Relaxed structures from a DFT study of these cases:
- a 2-atom Ag cluster on Pt(111)
- a single Ag adatom on Pt(111)
- a 3-atom Ag cluster on Pt(111)
- a 4-atom Ag cluster on Pt(111)
- a 5-atom Ag cluster on Pt(111)
- a 6-atom Ag cluster on Pt(111)

They can include metastable forms and reference structures, such as a clean host or a free molecule. Learned potentials proposed many of the starting structures, and made any amorphous part.

A slab (Ag4Pt64), relaxed in r2SCAN+rVV10 with the first 32 atoms held:
68
Lattice="11.1036 0 0 5.5518 9.616 0 0 0 25.3" pbc="T T F"
Pt 1.388 0.801 2
Pt 4.164 0.801 2
Pt 6.94 0.801 2
Pt 9.716 0.801 2
Pt 2.776 3.205 2
Pt 5.552 3.205 2
Pt 8.328 3.205 2
Pt 11.104 3.205 2
Pt 4.164 5.609 2
Pt 6.94 5.609 2
Pt 9.716 5.609 2
Pt 12.492 5.609 2
Pt 5.552 8.013 2
Pt 8.328 8.013 2
Pt 11.104 8.013 2
Pt 13.879 8.013 2
Pt 2.776 1.603 4.266
Pt 5.552 1.603 4.266
Pt 8.328 1.603 4.266
Pt 11.104 1.603 4.266
Pt 4.164 4.007 4.266
Pt 6.94 4.007 4.266
Pt 9.716 4.007 4.266
Pt 12.492 4.007 4.266
Pt 5.552 6.411 4.266
Pt 8.328 6.411 4.266
Pt 11.104 6.411 4.266
Pt 13.879 6.411 4.266
Pt 6.94 8.815 4.266
Pt 9.716 8.815 4.266
Pt 12.492 8.815 4.266
Pt 15.267 8.815 4.266
Pt 0.001 0.002 6.511
Pt 2.778 0.002 6.504
Pt 5.556 0.002 6.511
Pt 8.33 0.006 6.525
Pt 1.39 2.408 6.511
Pt 4.167 2.408 6.511
Pt 6.936 2.403 6.519
Pt 9.724 2.403 6.519
Pt 2.778 4.811 6.514
Pt 5.557 4.808 6.524
Pt 8.33 4.817 6.519
Pt 11.103 4.809 6.525
Pt 4.165 7.213 6.514
Pt 6.941 7.213 6.511
Pt 9.719 7.213 6.511
Pt 12.495 7.214 6.514
Pt 8.331 3.208 8.726
Pt 1.404 0.797 8.796
Pt 4.153 0.797 8.796
Pt 6.904 0.763 8.81
Pt 9.756 0.763 8.811
Pt 2.779 3.206 8.801
Pt 5.5 3.196 8.81
Pt 11.161 3.196 8.811
Pt 4.159 5.617 8.809
Pt 12.503 5.617 8.809
Pt 6.926 5.665 8.811
Pt 9.735 5.665 8.811
Pt 5.557 8.018 8.801
Pt 8.331 8.031 8.796
Pt 11.104 8.017 8.801
Pt 13.882 8.007 8.809
Ag 8.33 1.565 11.007
Ag 6.907 4.029 11.007
Ag 9.753 4.03 11.008
Ag 8.33 3.208 13.168

A slab (Ag4Pt64), relaxed in RPBE with the first 32 atoms held:
68
Lattice="11.2939 0 0 5.6469 9.7808 0 0 0 25.7336" pbc="T T F"
Pt 1.412 0.815 2.034
Pt 4.235 0.815 2.034
Pt 7.059 0.815 2.034
Pt 9.883 0.815 2.034
Pt 2.824 3.26 2.034
Pt 5.647 3.26 2.034
Pt 8.471 3.26 2.034
Pt 11.294 3.26 2.034
Pt 4.235 5.705 2.034
Pt 7.059 5.705 2.034
Pt 9.883 5.705 2.034
Pt 12.706 5.705 2.034
Pt 5.647 8.15 2.034
Pt 8.471 8.15 2.034
Pt 11.294 8.15 2.034
Pt 14.117 8.15 2.034
Pt 2.824 1.631 4.339
Pt 5.647 1.631 4.339
Pt 8.471 1.631 4.339
Pt 11.294 1.631 4.339
Pt 4.235 4.076 4.339
Pt 7.059 4.076 4.339
Pt 9.883 4.076 4.339
Pt 12.706 4.076 4.339
Pt 5.647 6.521 4.339
Pt 8.471 6.521 4.339
Pt 11.294 6.521 4.339
Pt 14.117 6.521 4.339
Pt 7.059 8.966 4.339
Pt 9.883 8.966 4.339
Pt 12.706 8.966 4.339
Pt 15.529 8.966 4.339
Pt 2.815 0 6.625
Pt 5.649 0.002 6.615
Pt 8.472 0.001 6.634
Pt 11.289 0.004 6.644
Pt 4.233 2.445 6.615
Pt 7.063 2.443 6.625
Pt 9.883 2.445 6.634
Pt 12.699 2.438 6.635
Pt 5.646 4.893 6.615
Pt 8.471 4.889 6.614
Pt 11.293 4.888 6.611
Pt 14.115 4.892 6.61
Pt 7.055 7.344 6.625
Pt 9.876 7.34 6.609
Pt 12.707 7.338 6.611
Pt 15.532 7.346 6.635
Pt 4.243 0.821 8.936
Pt 6.998 0.801 8.949
Pt 9.861 0.829 8.928
Pt 2.841 3.282 8.941
Pt 5.64 3.267 8.942
Pt 8.454 3.322 8.949
Pt 4.226 5.682 8.941
Pt 7.06 5.698 8.936
Pt 9.892 5.717 8.931
Pt 12.705 5.707 8.937
Pt 8.517 8.126 8.945
Pt 11.29 8.139 8.931
Pt 1.469 0.849 8.957
Pt 11.309 3.324 8.957
Pt 5.647 8.086 8.956
Pt 14.07 8.108 8.956
Ag 8.379 1.684 11.223
Ag 11.308 1.682 11.249
Ag 7.127 8.928 11.222
Ag 15.492 8.93 11.248

A slab (Ag4Pt64), relaxed in PBEsol with the first 32 atoms held:
68
Lattice="11.0829 0 0 5.5415 9.5981 0 0 0 25.2529" pbc="T T F"
Pt 1.386 0.799 1.996
Pt 4.156 0.799 1.996
Pt 6.927 0.799 1.996
Pt 9.698 0.799 1.996
Pt 2.771 3.199 1.996
Pt 5.542 3.199 1.996
Pt 8.312 3.199 1.996
Pt 11.083 3.199 1.996
Pt 4.156 5.599 1.996
Pt 6.927 5.599 1.996
Pt 9.698 5.599 1.996
Pt 12.469 5.599 1.996
Pt 5.542 7.998 1.996
Pt 8.312 7.998 1.996
Pt 11.083 7.998 1.996
Pt 13.853 7.998 1.996
Pt 2.771 1.6 4.258
Pt 5.542 1.6 4.258
Pt 8.312 1.6 4.258
Pt 11.083 1.6 4.258
Pt 4.156 4 4.258
Pt 6.927 4 4.258
Pt 9.698 4 4.258
Pt 12.469 4 4.258
Pt 5.542 6.399 4.258
Pt 8.312 6.399 4.258
Pt 11.083 6.399 4.258
Pt 13.853 6.399 4.258
Pt 6.927 8.799 4.258
Pt 9.698 8.799 4.258
Pt 12.469 8.799 4.258
Pt 15.239 8.799 4.258
Pt 0.001 0 6.509
Pt 5.541 0.002 6.496
Pt 4.156 2.401 6.497
Pt 6.93 2.398 6.507
Pt 9.698 2.406 6.506
Pt 12.464 2.399 6.51
Pt 5.541 4.8 6.497
Pt 8.311 4.8 6.496
Pt 11.082 4.801 6.493
Pt 13.852 4.801 6.492
Pt 6.929 7.202 6.502
Pt 9.694 7.201 6.492
Pt 12.467 7.199 6.493
Pt 15.238 7.203 6.51
Pt 8.311 9.596 6.502
Pt 13.849 9.596 6.506
Pt 9.684 0.809 8.723
Pt 1.444 0.838 8.769
Pt 4.164 0.805 8.775
Pt 6.869 0.786 8.783
Pt 2.787 3.221 8.778
Pt 5.537 3.204 8.779
Pt 8.297 3.258 8.783
Pt 11.096 3.262 8.79
Pt 4.146 5.576 8.778
Pt 6.928 5.591 8.774
Pt 9.705 5.61 8.769
Pt 12.466 5.601 8.773
Pt 5.539 7.93 8.768
Pt 8.355 7.975 8.784
Pt 11.078 7.988 8.769
Pt 13.806 7.958 8.79
Ag 8.281 1.619 10.955
Ag 11.083 1.624 10.978
Ag 6.945 8.789 10.954
Ag 15.218 8.787 10.978

A slab (Ag4Pt64), relaxed in RPBE with the first 32 atoms held:
68
Lattice="11.2939 0 0 5.6469 9.7808 0 0 0 25.7336" pbc="T T F"
Pt 1.412 0.815 2.034
Pt 4.235 0.815 2.034
Pt 7.059 0.815 2.034
Pt 9.883 0.815 2.034
Pt 2.824 3.26 2.034
Pt 5.647 3.26 2.034
Pt 8.471 3.26 2.034
Pt 11.294 3.26 2.034
Pt 4.235 5.705 2.034
Pt 7.059 5.705 2.034
Pt 9.883 5.705 2.034
Pt 12.706 5.705 2.034
Pt 5.647 8.15 2.034
Pt 8.471 8.15 2.034
Pt 11.294 8.15 2.034
Pt 14.117 8.15 2.034
Pt 2.824 1.631 4.339
Pt 5.647 1.631 4.339
Pt 8.471 1.631 4.339
Pt 11.294 1.631 4.339
Pt 4.235 4.076 4.339
Pt 7.059 4.076 4.339
Pt 9.883 4.076 4.339
Pt 12.706 4.076 4.339
Pt 5.647 6.521 4.339
Pt 8.471 6.521 4.339
Pt 11.294 6.521 4.339
Pt 14.117 6.521 4.339
Pt 7.059 8.966 4.339
Pt 9.883 8.966 4.339
Pt 12.706 8.966 4.339
Pt 15.529 8.966 4.339
Pt 2.824 0.004 6.616
Pt 5.649 0.002 6.613
Pt 11.292 0.002 6.613
Pt 7.055 2.448 6.62
Pt 9.886 2.448 6.62
Pt 4.238 2.451 6.63
Pt 12.703 2.451 6.63
Pt 2.824 4.891 6.633
Pt 5.644 4.886 6.63
Pt 8.47 4.888 6.613
Pt 11.297 4.886 6.63
Pt 7.056 7.335 6.616
Pt 9.885 7.335 6.616
Pt 12.711 7.336 6.63
Pt 15.523 7.336 6.63
Pt 14.117 9.778 6.621
Pt 1.405 0.795 8.941
Pt 4.243 0.795 8.941
Pt 7.063 0.819 8.939
Pt 9.879 0.819 8.939
Pt 2.824 3.205 8.926
Pt 8.471 3.257 8.939
Pt 4.284 5.735 8.926
Pt 7.081 5.711 8.941
Pt 9.861 5.711 8.941
Pt 12.658 5.735 8.927
Pt 5.662 8.169 8.941
Pt 8.471 8.152 8.939
Pt 11.28 8.169 8.941
Pt 5.69 3.237 8.972
Pt 11.252 3.237 8.972
Pt 14.118 8.201 8.972
Ag 4.287 4.047 11.241
Ag 12.654 4.046 11.241
Ag 14.118 6.581 11.241
Ag 2.824 4.892 13.482

A slab (Ag4Pt64), relaxed in PBEsol with the first 32 atoms held:
68
Lattice="11.0829 0 0 5.5415 9.5981 0 0 0 25.2529" pbc="T T F"
Pt 1.386 0.799 1.996
Pt 4.156 0.799 1.996
Pt 6.927 0.799 1.996
Pt 9.698 0.799 1.996
Pt 2.771 3.199 1.996
Pt 5.542 3.199 1.996
Pt 8.312 3.199 1.996
Pt 11.083 3.199 1.996
Pt 4.156 5.599 1.996
Pt 6.927 5.599 1.996
Pt 9.698 5.599 1.996
Pt 12.469 5.599 1.996
Pt 5.542 7.998 1.996
Pt 8.312 7.998 1.996
Pt 11.083 7.998 1.996
Pt 13.853 7.998 1.996
Pt 2.771 1.6 4.258
Pt 5.542 1.6 4.258
Pt 8.312 1.6 4.258
Pt 11.083 1.6 4.258
Pt 4.156 4 4.258
Pt 6.927 4 4.258
Pt 9.698 4 4.258
Pt 12.469 4 4.258
Pt 5.542 6.399 4.258
Pt 8.312 6.399 4.258
Pt 11.083 6.399 4.258
Pt 13.853 6.399 4.258
Pt 6.927 8.799 4.258
Pt 9.698 8.799 4.258
Pt 12.469 8.799 4.258
Pt 15.239 8.799 4.258
Pt 2.771 0.003 6.496
Pt 5.543 0.002 6.495
Pt 11.082 0.001 6.495
Pt 4.161 2.402 6.505
Pt 6.925 2.401 6.499
Pt 9.699 2.401 6.499
Pt 12.463 2.402 6.505
Pt 2.771 4.8 6.506
Pt 5.543 4.794 6.505
Pt 8.312 4.798 6.495
Pt 11.082 4.794 6.505
Pt 6.925 7.198 6.496
Pt 9.7 7.198 6.496
Pt 12.473 7.203 6.505
Pt 15.235 7.203 6.505
Pt 13.854 9.597 6.499
Pt 2.771 3.143 8.745
Pt 4.207 5.629 8.745
Pt 12.419 5.629 8.745
Pt 1.379 0.781 8.775
Pt 4.163 0.781 8.775
Pt 6.931 0.803 8.772
Pt 9.694 0.803 8.771
Pt 5.585 3.175 8.798
Pt 8.313 3.196 8.771
Pt 11.04 3.175 8.799
Pt 6.948 5.604 8.775
Pt 9.677 5.604 8.775
Pt 5.556 8.015 8.775
Pt 8.312 7.999 8.771
Pt 11.069 8.015 8.775
Pt 13.854 8.049 8.799
Ag 4.189 3.981 10.968
Ag 12.436 3.981 10.968
Ag 13.854 6.438 10.968
Ag 2.771 4.8 13.111

A slab (Ag5Pt64), relaxed in r2SCAN+rVV10 with the first 32 atoms held:
69
Lattice="11.1036 0 0 5.5518 9.616 0 0 0 25.3" pbc="T T F"
Pt 1.388 0.801 2
Pt 4.164 0.801 2
Pt 6.94 0.801 2
Pt 9.716 0.801 2
Pt 2.776 3.205 2
Pt 5.552 3.205 2
Pt 8.328 3.205 2
Pt 11.104 3.205 2
Pt 4.164 5.609 2
Pt 6.94 5.609 2
Pt 9.716 5.609 2
Pt 12.492 5.609 2
Pt 5.552 8.013 2
Pt 8.328 8.013 2
Pt 11.104 8.013 2
Pt 13.879 8.013 2
Pt 2.776 1.603 4.266
Pt 5.552 1.603 4.266
Pt 8.328 1.603 4.266
Pt 11.104 1.603 4.266
Pt 4.164 4.007 4.266
Pt 6.94 4.007 4.266
Pt 9.716 4.007 4.266
Pt 12.492 4.007 4.266
Pt 5.552 6.411 4.266
Pt 8.328 6.411 4.266
Pt 11.104 6.411 4.266
Pt 13.879 6.411 4.266
Pt 6.94 8.815 4.266
Pt 9.716 8.815 4.266
Pt 12.492 8.815 4.266
Pt 15.267 8.815 4.266
Pt 0.007 -0.001 6.522
Pt 5.551 0 6.511
Pt 4.166 2.404 6.512
Pt 6.945 2.403 6.525
Pt 9.718 2.412 6.522
Pt 12.49 2.404 6.53
Pt 2.776 4.811 6.512
Pt 5.555 4.811 6.517
Pt 8.332 4.812 6.518
Pt 11.103 4.813 6.515
Pt 6.945 7.215 6.518
Pt 9.717 7.213 6.51
Pt 12.491 7.212 6.511
Pt 15.268 7.218 6.525
Pt 8.331 9.614 6.515
Pt 13.872 9.612 6.519
Pt 9.704 0.796 8.743
Pt 1.451 0.831 8.804
Pt 4.174 0.806 8.814
Pt 6.883 0.782 8.821
Pt 2.809 3.225 8.818
Pt 5.531 3.208 8.816
Pt 8.27 3.239 8.794
Pt 11.16 3.247 8.804
Pt 4.155 5.591 8.816
Pt 6.934 5.607 8.815
Pt 12.5 5.617 8.814
Pt 9.727 5.657 8.807
Pt 5.551 7.948 8.794
Pt 8.374 8.001 8.807
Pt 11.106 8.016 8.807
Pt 13.833 7.975 8.821
Ag 8.287 1.607 11.025
Ag 9.704 4.055 11.003
Ag 6.975 8.782 11.003
Ag 15.25 8.779 11.025
Ag 11.124 1.616 11.05

A slab (Ag5Pt64), relaxed in r2SCAN+rVV10 with the first 32 atoms held:
69
Lattice="11.1036 0 0 5.5518 9.616 0 0 0 25.3" pbc="T T F"
Pt 1.388 0.801 2
Pt 4.164 0.801 2
Pt 6.94 0.801 2
Pt 9.716 0.801 2
Pt 2.776 3.205 2
Pt 5.552 3.205 2
Pt 8.328 3.205 2
Pt 11.104 3.205 2
Pt 4.164 5.609 2
Pt 6.94 5.609 2
Pt 9.716 5.609 2
Pt 12.492 5.609 2
Pt 5.552 8.013 2
Pt 8.328 8.013 2
Pt 11.104 8.013 2
Pt 13.879 8.013 2
Pt 2.776 1.603 4.266
Pt 5.552 1.603 4.266
Pt 8.328 1.603 4.266
Pt 11.104 1.603 4.266
Pt 4.164 4.007 4.266
Pt 6.94 4.007 4.266
Pt 9.716 4.007 4.266
Pt 12.492 4.007 4.266
Pt 5.552 6.411 4.266
Pt 8.328 6.411 4.266
Pt 11.104 6.411 4.266
Pt 13.879 6.411 4.266
Pt 6.94 8.815 4.266
Pt 9.716 8.815 4.266
Pt 12.492 8.815 4.266
Pt 15.267 8.815 4.266
Pt 2.777 0.003 6.522
Pt 8.318 0.006 6.505
Pt 1.387 2.399 6.522
Pt 4.166 2.404 6.515
Pt 6.944 2.407 6.527
Pt 9.713 2.426 6.505
Pt 2.782 4.814 6.522
Pt 5.551 4.808 6.521
Pt 8.326 4.807 6.521
Pt 11.109 4.806 6.52
Pt 4.18 7.207 6.519
Pt 6.951 7.207 6.513
Pt 9.717 7.216 6.52
Pt 12.472 7.205 6.504
Pt 5.566 9.606 6.519
Pt 11.104 9.614 6.526
Pt 9.739 0.815 8.703
Pt 13.879 7.986 8.704
Pt 1.433 0.815 8.843
Pt 4.154 0.802 8.814
Pt 6.886 0.833 8.814
Pt 2.774 3.205 8.807
Pt 5.544 3.212 8.814
Pt 11.115 3.217 8.818
Pt 8.326 3.252 8.834
Pt 4.174 5.562 8.844
Pt 6.949 5.605 8.812
Pt 9.716 5.61 8.807
Pt 12.488 5.594 8.818
Pt 5.602 7.984 8.825
Pt 8.337 8.006 8.812
Pt 11.064 7.992 8.833
Ag 10.999 0.109 11.025
Ag 8.467 1.57 10.999
Ag 15.121 7.248 11.025
Ag 12.589 8.71 11
Ag 14.559 9.224 12.85

A slab (Ag5Pt64), relaxed in RPBE with the first 32 atoms held:
69
Lattice="11.2939 0 0 5.6469 9.7808 0 0 0 25.7336" pbc="T T F"
Pt 1.412 0.815 2.034
Pt 4.235 0.815 2.034
Pt 7.059 0.815 2.034
Pt 9.883 0.815 2.034
Pt 2.824 3.26 2.034
Pt 5.647 3.26 2.034
Pt 8.471 3.26 2.034
Pt 11.294 3.26 2.034
Pt 4.235 5.705 2.034
Pt 7.059 5.705 2.034
Pt 9.883 5.705 2.034
Pt 12.706 5.705 2.034
Pt 5.647 8.15 2.034
Pt 8.471 8.15 2.034
Pt 11.294 8.15 2.034
Pt 14.117 8.15 2.034
Pt 2.824 1.631 4.339
Pt 5.647 1.631 4.339
Pt 8.471 1.631 4.339
Pt 11.294 1.631 4.339
Pt 4.235 4.076 4.339
Pt 7.059 4.076 4.339
Pt 9.883 4.076 4.339
Pt 12.706 4.076 4.339
Pt 5.647 6.521 4.339
Pt 8.471 6.521 4.339
Pt 11.294 6.521 4.339
Pt 14.117 6.521 4.339
Pt 7.059 8.966 4.339
Pt 9.883 8.966 4.339
Pt 12.706 8.966 4.339
Pt 15.529 8.966 4.339
Pt 0.002 0.001 6.639
Pt 2.82 0.001 6.622
Pt 5.647 0.002 6.613
Pt 4.235 2.445 6.613
Pt 7.067 2.444 6.633
Pt 9.884 2.447 6.639
Pt 12.697 2.441 6.644
Pt 5.648 4.892 6.618
Pt 8.475 4.889 6.626
Pt 11.292 4.888 6.622
Pt 14.116 4.891 6.613
Pt 7.059 7.341 6.626
Pt 9.879 7.335 6.614
Pt 12.706 7.335 6.613
Pt 15.532 7.344 6.633
Pt 14.114 9.779 6.631
Pt 4.245 0.821 8.945
Pt 9.866 0.807 8.917
Pt 2.854 3.279 8.949
Pt 5.625 3.264 8.948
Pt 4.227 5.686 8.949
Pt 7.052 5.702 8.944
Pt 12.715 5.712 8.945
Pt 9.895 5.753 8.946
Pt 8.517 8.139 8.946
Pt 11.296 8.152 8.937
Pt 1.473 0.841 8.965
Pt 7 0.796 8.961
Pt 8.415 3.294 8.953
Pt 11.346 3.302 8.965
Pt 5.648 8.087 8.952
Pt 14.071 8.11 8.961
Ag 8.393 1.641 11.249
Ag 9.863 4.162 11.225
Ag 7.124 8.907 11.226
Ag 15.499 8.894 11.249
Ag 11.321 1.646 11.277

A slab (Ag5Pt64), relaxed in PBEsol with the first 32 atoms held:
69
Lattice="11.0829 0 0 5.5415 9.5981 0 0 0 25.2529" pbc="T T F"
Pt 1.386 0.799 1.996
Pt 4.156 0.799 1.996
Pt 6.927 0.799 1.996
Pt 9.698 0.799 1.996
Pt 2.771 3.199 1.996
Pt 5.542 3.199 1.996
Pt 8.312 3.199 1.996
Pt 11.083 3.199 1.996
Pt 4.156 5.599 1.996
Pt 6.927 5.599 1.996
Pt 9.698 5.599 1.996
Pt 12.469 5.599 1.996
Pt 5.542 7.998 1.996
Pt 8.312 7.998 1.996
Pt 11.083 7.998 1.996
Pt 13.853 7.998 1.996
Pt 2.771 1.6 4.258
Pt 5.542 1.6 4.258
Pt 8.312 1.6 4.258
Pt 11.083 1.6 4.258
Pt 4.156 4 4.258
Pt 6.927 4 4.258
Pt 9.698 4 4.258
Pt 12.469 4 4.258
Pt 5.542 6.399 4.258
Pt 8.312 6.399 4.258
Pt 11.083 6.399 4.258
Pt 13.853 6.399 4.258
Pt 6.927 8.799 4.258
Pt 9.698 8.799 4.258
Pt 12.469 8.799 4.258
Pt 15.239 8.799 4.258
Pt 5.541 0 6.495
Pt 4.157 2.399 6.494
Pt 6.931 2.397 6.509
Pt 9.699 2.406 6.507
Pt 12.466 2.399 6.513
Pt 5.543 4.8 6.499
Pt 8.315 4.802 6.503
Pt 11.081 4.803 6.5
Pt 13.853 4.801 6.494
Pt 6.931 7.201 6.503
Pt 9.696 7.199 6.497
Pt 12.467 7.199 6.495
Pt 15.238 7.204 6.509
Pt 5.548 9.597 6.507
Pt 8.314 9.595 6.5
Pt 13.846 9.594 6.504
Pt 9.686 0.794 8.719
Pt 1.447 0.83 8.778
Pt 4.167 0.805 8.778
Pt 6.871 0.781 8.794
Pt 2.803 3.219 8.782
Pt 5.521 3.203 8.782
Pt 8.254 3.231 8.769
Pt 11.139 3.239 8.778
Pt 4.148 5.58 8.782
Pt 6.921 5.596 8.78
Pt 9.708 5.642 8.784
Pt 12.477 5.607 8.778
Pt 5.539 7.934 8.769
Pt 8.354 7.986 8.784
Pt 11.084 8 8.772
Pt 13.809 7.961 8.795
Ag 8.282 1.599 10.984
Ag 11.097 1.609 11.01
Ag 9.687 4.028 10.962
Ag 6.946 8.776 10.962
Ag 15.223 8.773 10.984

A slab (Ag5Pt64), relaxed in RPBE with the first 32 atoms held:
69
Lattice="11.2939 0 0 5.6469 9.7808 0 0 0 25.7336" pbc="T T F"
Pt 1.412 0.815 2.034
Pt 4.235 0.815 2.034
Pt 7.059 0.815 2.034
Pt 9.883 0.815 2.034
Pt 2.824 3.26 2.034
Pt 5.647 3.26 2.034
Pt 8.471 3.26 2.034
Pt 11.294 3.26 2.034
Pt 4.235 5.705 2.034
Pt 7.059 5.705 2.034
Pt 9.883 5.705 2.034
Pt 12.706 5.705 2.034
Pt 5.647 8.15 2.034
Pt 8.471 8.15 2.034
Pt 11.294 8.15 2.034
Pt 14.117 8.15 2.034
Pt 2.824 1.631 4.339
Pt 5.647 1.631 4.339
Pt 8.471 1.631 4.339
Pt 11.294 1.631 4.339
Pt 4.235 4.076 4.339
Pt 7.059 4.076 4.339
Pt 9.883 4.076 4.339
Pt 12.706 4.076 4.339
Pt 5.647 6.521 4.339
Pt 8.471 6.521 4.339
Pt 11.294 6.521 4.339
Pt 14.117 6.521 4.339
Pt 7.059 8.966 4.339
Pt 9.883 8.966 4.339
Pt 12.706 8.966 4.339
Pt 15.529 8.966 4.339
Pt 2.821 0.003 6.625
Pt 8.464 0.004 6.622
Pt 1.409 2.437 6.625
Pt 4.237 2.445 6.617
Pt 7.063 2.443 6.634
Pt 9.878 2.461 6.613
Pt 2.829 4.897 6.625
Pt 5.644 4.892 6.624
Pt 8.467 4.886 6.624
Pt 11.298 4.888 6.619
Pt 4.248 7.334 6.631
Pt 7.064 7.333 6.619
Pt 9.885 7.341 6.624
Pt 12.69 7.332 6.614
Pt 5.655 9.771 6.631
Pt 11.298 9.779 6.634
Pt 4.224 0.819 8.946
Pt 9.906 0.833 8.867
Pt 2.824 3.261 8.94
Pt 5.639 3.269 8.946
Pt 11.308 3.276 8.947
Pt 7.071 5.7 8.943
Pt 9.882 5.706 8.939
Pt 12.699 5.686 8.946
Pt 8.481 8.144 8.943
Pt 14.114 8.122 8.867
Pt 1.455 0.829 8.985
Pt 7.006 0.846 8.967
Pt 8.469 3.304 8.977
Pt 4.246 5.662 8.985
Pt 5.696 8.123 8.978
Pt 11.255 8.131 8.977
Ag 8.606 1.611 11.229
Ag 12.79 8.858 11.229
Ag 11.201 0.114 11.254
Ag 15.384 7.36 11.254
Ag 14.808 9.382 13.174

A slab (Ag5Pt64), relaxed in PBEsol with the first 32 atoms held:
69
Lattice="11.0829 0 0 5.5415 9.5981 0 0 0 25.2529" pbc="T T F"
Pt 1.386 0.799 1.996
Pt 4.156 0.799 1.996
Pt 6.927 0.799 1.996
Pt 9.698 0.799 1.996
Pt 2.771 3.199 1.996
Pt 5.542 3.199 1.996
Pt 8.312 3.199 1.996
Pt 11.083 3.199 1.996
Pt 4.156 5.599 1.996
Pt 6.927 5.599 1.996
Pt 9.698 5.599 1.996
Pt 12.469 5.599 1.996
Pt 5.542 7.998 1.996
Pt 8.312 7.998 1.996
Pt 11.083 7.998 1.996
Pt 13.853 7.998 1.996
Pt 2.771 1.6 4.258
Pt 5.542 1.6 4.258
Pt 8.312 1.6 4.258
Pt 11.083 1.6 4.258
Pt 4.156 4 4.258
Pt 6.927 4 4.258
Pt 9.698 4 4.258
Pt 12.469 4 4.258
Pt 5.542 6.399 4.258
Pt 8.312 6.399 4.258
Pt 11.083 6.399 4.258
Pt 13.853 6.399 4.258
Pt 6.927 8.799 4.258
Pt 9.698 8.799 4.258
Pt 12.469 8.799 4.258
Pt 15.239 8.799 4.258
Pt 2.77 0.003 6.505
Pt 8.303 0.006 6.49
Pt 1.384 2.393 6.506
Pt 4.157 2.4 6.498
Pt 6.929 2.401 6.511
Pt 9.694 2.419 6.489
Pt 2.776 4.804 6.506
Pt 5.539 4.8 6.505
Pt 8.31 4.796 6.504
Pt 11.088 4.797 6.502
Pt 4.17 7.194 6.503
Pt 6.935 7.195 6.498
Pt 9.699 7.203 6.504
Pt 12.45 7.193 6.489
Pt 5.553 9.589 6.503
Pt 11.083 9.596 6.511
Pt 9.72 0.816 8.68
Pt 13.851 7.972 8.68
Pt 1.426 0.813 8.817
Pt 4.145 0.805 8.781
Pt 6.874 0.831 8.789
Pt 2.77 3.201 8.775
Pt 5.533 3.209 8.781
Pt 8.311 3.241 8.808
Pt 11.094 3.213 8.784
Pt 4.166 5.559 8.816
Pt 6.939 5.593 8.778
Pt 9.699 5.599 8.774
Pt 12.463 5.584 8.784
Pt 5.592 7.97 8.799
Pt 8.324 7.993 8.778
Pt 11.046 7.98 8.808
Ag 10.962 0.105 10.985
Ag 8.454 1.553 10.962
Ag 15.089 7.253 10.985
Ag 12.581 8.7 10.962
Ag 14.531 9.208 12.811

A slab (Ag6Pt64), relaxed in r2SCAN+rVV10 with the first 32 atoms held:
70
Lattice="11.1036 0 0 5.5518 9.616 0 0 0 25.3" pbc="T T F"
Pt 1.388 0.801 2
Pt 4.164 0.801 2
Pt 6.94 0.801 2
Pt 9.716 0.801 2
Pt 2.776 3.205 2
Pt 5.552 3.205 2
Pt 8.328 3.205 2
Pt 11.104 3.205 2
Pt 4.164 5.609 2
Pt 6.94 5.609 2
Pt 9.716 5.609 2
Pt 12.492 5.609 2
Pt 5.552 8.013 2
Pt 8.328 8.013 2
Pt 11.104 8.013 2
Pt 13.879 8.013 2
Pt 2.776 1.603 4.266
Pt 5.552 1.603 4.266
Pt 8.328 1.603 4.266
Pt 11.104 1.603 4.266
Pt 4.164 4.007 4.266
Pt 6.94 4.007 4.266
Pt 9.716 4.007 4.266
Pt 12.492 4.007 4.266
Pt 5.552 6.411 4.266
Pt 8.328 6.411 4.266
Pt 11.104 6.411 4.266
Pt 13.879 6.411 4.266
Pt 6.94 8.815 4.266
Pt 9.716 8.815 4.266
Pt 12.492 8.815 4.266
Pt 15.267 8.815 4.266
Pt 0.004 -0.001 6.528
Pt 2.776 0.011 6.52
Pt 8.328 -0.001 6.516
Pt 4.162 2.409 6.518
Pt 6.939 2.405 6.515
Pt 9.718 2.406 6.516
Pt 12.493 2.409 6.517
Pt 2.775 4.808 6.514
Pt 5.547 4.807 6.517
Pt 8.328 4.813 6.528
Pt 11.108 4.808 6.517
Pt 6.929 7.207 6.52
Pt 9.725 7.207 6.52
Pt 12.495 7.209 6.518
Pt 15.264 7.21 6.517
Pt 11.1 9.615 6.529
Pt 8.326 8.014 8.737
Pt 1.333 0.839 8.807
Pt 4.214 0.839 8.807
Pt 6.965 0.817 8.823
Pt 9.686 0.817 8.823
Pt 2.774 3.242 8.809
Pt 5.557 3.202 8.82
Pt 8.325 3.173 8.823
Pt 11.095 3.201 8.821
Pt 6.933 5.546 8.807
Pt 9.72 5.545 8.807
Pt 4.132 5.592 8.808
Pt 12.522 5.591 8.809
Pt 5.492 8.041 8.807
Pt 11.16 8.04 8.807
Pt 13.878 8.021 8.821
Ag 2.774 1.654 11.015
Ag 5.506 6.385 11.015
Ag 11.146 6.385 11.015
Ag 8.326 6.375 11.056
Ag 6.907 8.832 11.056
Ag 9.745 8.832 11.056
